Relaxed structures: P63/mmc MoTe2(0001) on R-3m CaCN2(11-20)

8 cells of MoTe2(0001) on 3 of CaCN2(11-20), with [1-100] along [1-100]; the film is strained by +4.6% and +3.4% in the plane and −2.6% along its normal. The learned potential PET-MAD placed the film on the substrate, for up to three pairs of terminations. DFT then relaxed up to 6 Å on each side of the interface, with the rest of the substrate held and the rest of the film rigid, and the same atoms of each slab alone.

The interface (30 C, 30 Ca, 32 Mo, 60 N and 64 Te atoms), relaxed in r2SCAN+rVV10:
216
Lattice="-2.4998 5.8386 0 -13.6369 -5.8386 0 0 0 57.6" pbc="T T F"
C -13.43 0.005 6.927
C -8.051 0.005 6.927
C -2.672 0.005 6.927
N -12.392 0.66 6.934
N -7.013 0.66 6.934
N -1.634 0.66 6.934
N -14.466 -0.651 6.954
N -9.087 -0.651 6.954
N -3.708 -0.651 6.954
Ca -14.875 -2.913 7.075
Ca -9.496 -2.913 7.075
Ca -6.617 2.926 7.075
Ca -16.126 0.003 8.639
Ca -10.747 0.003 8.639
Ca -5.368 0.003 8.639
N -13.308 -3.416 8.768
C -12.192 -2.915 8.77
C -6.813 -2.915 8.77
N -11.076 -2.415 8.757
N -5.697 -2.415 8.757
N -10.429 2.423 8.768
N -5.05 2.423 8.768
C -3.934 2.923 8.77
N -2.818 3.424 8.757
Ca -14.883 -2.918 10.611
Ca -9.504 -2.918 10.611
N -14.577 -0.477 10.566
N -9.198 -0.477 10.566
N -3.819 -0.477 10.566
C -13.446 0.001 10.557
C -8.067 0.002 10.557
C -2.688 0.002 10.557
N -12.315 0.48 10.555
N -6.936 0.48 10.555
N -1.557 0.48 10.555
Ca -6.625 2.921 10.611
N -13.328 -3.403 12.421
N -7.949 -3.404 12.421
C -12.197 -2.919 12.421
C -6.818 -2.919 12.421
N -11.066 -2.435 12.421
N -5.688 -2.435 12.421
Ca -10.758 0 12.421
Ca -5.379 0 12.421
Ca 0 0 12.421
N -5.07 2.435 12.421
C -3.939 2.919 12.421
N -2.808 3.403 12.421
Ca -9.508 -2.919 14.254
N -14.578 -0.484 14.254
N -9.199 -0.484 14.254
N -3.82 -0.484 14.254
C -13.447 0 14.254
C -8.068 0 14.254
C -2.689 0 14.254
N -12.316 0.484 14.254
N -6.938 0.484 14.254
N -1.559 0.484 14.254
Ca -6.629 2.919 14.254
Ca -1.25 2.919 14.254
N -13.328 -3.403 16.088
N -7.949 -3.404 16.088
C -12.197 -2.919 16.088
C -6.818 -2.919 16.088
N -11.066 -2.435 16.088
N -5.688 -2.435 16.088
Ca -10.758 0 16.088
Ca -5.379 0 16.088
Ca 0 0 16.088
N -5.07 2.435 16.088
C -3.939 2.919 16.088
N -2.808 3.403 16.088
Ca -9.508 -2.919 17.921
N -14.578 -0.484 17.921
N -9.199 -0.484 17.921
N -3.82 -0.484 17.921
C -13.447 0 17.921
C -8.068 0 17.921
C -2.689 0 17.921
N -12.316 0.484 17.921
N -6.938 0.484 17.921
N -1.559 0.484 17.921
Ca -6.629 2.919 17.921
Ca -1.25 2.919 17.921
N -13.32 -3.407 19.742
Ca -16.128 -0.002 19.722
Ca -10.757 0.012 19.743
Ca -5.382 -0.002 19.728
N -7.953 -3.39 19.764
C -12.194 -2.915 19.753
C -6.819 -2.914 19.762
N -11.067 -2.423 19.762
N -5.067 2.434 19.757
C -3.937 2.917 19.756
N -8.185 3.401 19.758
N -2.806 3.4 19.755
Ca -14.877 -2.931 21.638
N -14.548 -0.513 21.558
N -9.199 -0.467 21.605
N -3.807 -0.493 21.567
C -13.435 0 21.578
C -8.072 0.017 21.591
C -2.684 -0.003 21.561
N -12.321 0.513 21.6
N -6.946 0.502 21.579
N -1.56 0.487 21.559
Ca -9.517 -2.897 21.661
Ca -6.616 2.922 21.65
Ca -16.124 -0.019 23.249
N -13.211 -3.596 23.273
C -12.185 -2.923 23.295
C -6.823 -2.89 23.302
N -5.769 -2.263 23.302
N -11.164 -2.245 23.34
Ca -10.761 0.03 23.324
Ca -5.369 0.008 23.271
N -10.373 2.315 23.334
N -4.975 2.278 23.349
C -3.925 2.914 23.335
N -2.875 3.549 23.329
Te -12.838 -2.535 26.482
Te -9.42 -1.092 26.476
Te -15.784 -0.347 26.527
Te -6.011 0.366 26.519
Te -12.37 1.094 26.475
Te -2.593 1.822 26.46
Te -8.957 2.544 26.487
Te -5.563 4.022 26.452
Mo -14.129 -4.215 28.237
Mo -10.718 -2.789 28.214
Mo -7.305 -1.353 28.226
Mo -13.647 -0.598 28.241
Mo -3.865 0.125 28.231
Mo -10.248 0.861 28.236
Mo -6.845 2.342 28.228
Mo -3.456 3.759 28.209
Te -12.82 -2.543 29.986
Te -9.422 -1.1 29.968
Te -15.795 -0.363 29.959
Te -6.007 0.365 29.959
Te -12.371 1.109 29.973
Te -2.607 1.836 29.979
Te -8.96 2.555 29.985
Te -5.549 4.018 29.978
Te -14.121 -4.243 33.476
Te -10.712 -2.784 33.476
Te -7.303 -1.324 33.476
Te -13.667 -0.594 33.476
Te -3.894 0.136 33.476
Te -10.258 0.866 33.476
Te -6.848 2.325 33.476
Te -3.439 3.785 33.476
Mo -12.834 -2.545 35.23
Mo -9.425 -1.086 35.23
Mo -15.788 -0.356 35.23
Mo -6.015 0.374 35.23
Mo -12.379 1.104 35.23
Mo -2.606 1.834 35.23
Mo -8.97 2.563 35.23
Mo -5.561 4.023 35.23
Te -14.122 -4.246 36.982
Te -10.713 -2.786 36.982
Te -7.304 -1.326 36.982
Te -13.667 -0.596 36.982
Te -3.894 0.133 36.982
Te -10.258 0.863 36.982
Te -6.849 2.323 36.982
Te -3.44 3.782 36.982
Te -12.834 -2.543 40.415
Te -9.425 -1.084 40.415
Te -15.788 -0.354 40.415
Te -6.016 0.376 40.415
Te -12.379 1.106 40.415
Te -2.606 1.836 40.415
Te -8.97 2.565 40.415
Te -5.561 4.025 40.415
Mo -14.122 -4.243 42.168
Mo -10.713 -2.784 42.168
Mo -7.304 -1.324 42.168
Mo -13.668 -0.594 42.168
Mo -3.895 0.136 42.168
Mo -10.258 0.866 42.168
Mo -6.849 2.325 42.168
Mo -3.44 3.785 42.168
Te -12.834 -2.548 43.921
Te -9.425 -1.088 43.921
Te -15.788 -0.358 43.921
Te -6.015 0.371 43.921
Te -12.379 1.101 43.921
Te -2.606 1.831 43.921
Te -8.97 2.561 43.921
Te -5.561 4.021 43.921
Te -14.123 -4.236 47.291
Te -10.714 -2.776 47.291
Te -7.305 -1.317 47.291
Te -13.669 -0.587 47.291
Te -3.896 0.143 47.291
Te -10.26 0.873 47.291
Te -6.85 2.332 47.291
Te -3.441 3.792 47.291
Mo -12.836 -2.537 49.039
Mo -9.427 -1.077 49.039
Mo -15.791 -0.347 49.039
Mo -6.018 0.382 49.039
Mo -12.382 1.112 49.039
Mo -2.609 1.842 49.039
Mo -8.973 2.572 49.039
Mo -5.563 4.032 49.039
Te -14.124 -4.238 50.786
Te -10.714 -2.779 50.786
Te -7.305 -1.319 50.786
Te -13.669 -0.589 50.786
Te -3.896 0.141 50.786
Te -10.26 0.87 50.786
Te -6.851 2.33 50.786
Te -3.441 3.79 50.786

The strained slab of P63/mmc MoTe2(0001) alone (32 Mo and 64 Te atoms), relaxed in r2SCAN+rVV10:
96
Lattice="-2.4998 5.8386 0 -13.6369 -5.8386 0 0 0 38.4" pbc="T T F"
Te -12.828 -2.548 7.093
Te -9.419 -1.088 7.093
Te -15.783 -0.358 7.093
Te -6.01 0.372 7.093
Te -12.374 1.101 7.093
Te -2.601 1.831 7.093
Te -8.964 2.561 7.093
Te -5.555 4.021 7.093
Mo -14.118 -4.246 8.835
Mo -10.709 -2.786 8.835
Mo -7.3 -1.326 8.835
Mo -13.664 -0.596 8.835
Mo -3.891 0.133 8.835
Mo -10.254 0.863 8.835
Mo -6.845 2.323 8.835
Mo -3.436 3.783 8.835
Te -12.828 -2.547 10.579
Te -9.419 -1.088 10.579
Te -15.783 -0.358 10.579
Te -6.01 0.372 10.579
Te -12.374 1.102 10.579
Te -2.601 1.832 10.579
Te -8.965 2.562 10.579
Te -5.555 4.021 10.579
Te -14.119 -4.234 13.978
Te -10.71 -2.774 13.978
Te -7.301 -1.314 13.978
Te -13.665 -0.584 13.978
Te -3.892 0.145 13.978
Te -10.255 0.875 13.978
Te -6.846 2.335 13.978
Te -3.437 3.794 13.978
Mo -12.832 -2.536 15.732
Mo -9.422 -1.076 15.732
Mo -15.786 -0.346 15.732
Mo -6.013 0.383 15.732
Mo -12.377 1.113 15.732
Mo -2.604 1.843 15.732
Mo -8.968 2.573 15.732
Mo -5.558 4.033 15.732
Te -14.12 -4.236 17.483
Te -10.711 -2.776 17.483
Te -7.301 -1.317 17.483
Te -13.665 -0.587 17.483
Te -3.892 0.143 17.483
Te -10.256 0.873 17.483
Te -6.847 2.332 17.483
Te -3.438 3.792 17.483
Te -12.832 -2.534 20.916
Te -9.422 -1.074 20.916
Te -15.786 -0.344 20.916
Te -6.013 0.386 20.916
Te -12.377 1.115 20.916
Te -2.604 1.845 20.916
Te -8.968 2.575 20.916
Te -5.559 4.035 20.916
Mo -14.12 -4.234 22.669
Mo -10.711 -2.774 22.669
Mo -7.302 -1.314 22.669
Mo -13.665 -0.584 22.669
Mo -3.893 0.145 22.669
Mo -10.256 0.875 22.669
Mo -6.847 2.335 22.669
Mo -3.438 3.795 22.669
Te -12.832 -2.538 24.422
Te -9.422 -1.079 24.422
Te -15.786 -0.349 24.422
Te -6.013 0.381 24.422
Te -12.377 1.111 24.422
Te -2.604 1.841 24.422
Te -8.968 2.57 24.422
Te -5.558 4.03 24.422
Te -14.121 -4.227 27.792
Te -10.712 -2.767 27.792
Te -7.303 -1.307 27.792
Te -13.667 -0.577 27.792
Te -3.894 0.152 27.792
Te -10.257 0.882 27.792
Te -6.848 2.342 27.792
Te -3.439 3.801 27.792
Mo -12.834 -2.527 29.54
Mo -9.425 -1.068 29.54
Mo -15.789 -0.338 29.54
Mo -6.016 0.392 29.54
Mo -12.38 1.122 29.54
Mo -2.607 1.852 29.54
Mo -8.97 2.581 29.54
Mo -5.561 4.041 29.54
Te -14.121 -4.229 31.287
Te -10.712 -2.769 31.287
Te -7.303 -1.31 31.287
Te -13.667 -0.58 31.287
Te -3.894 0.15 31.287
Te -10.258 0.88 31.287
Te -6.848 2.34 31.287
Te -3.439 3.799 31.287
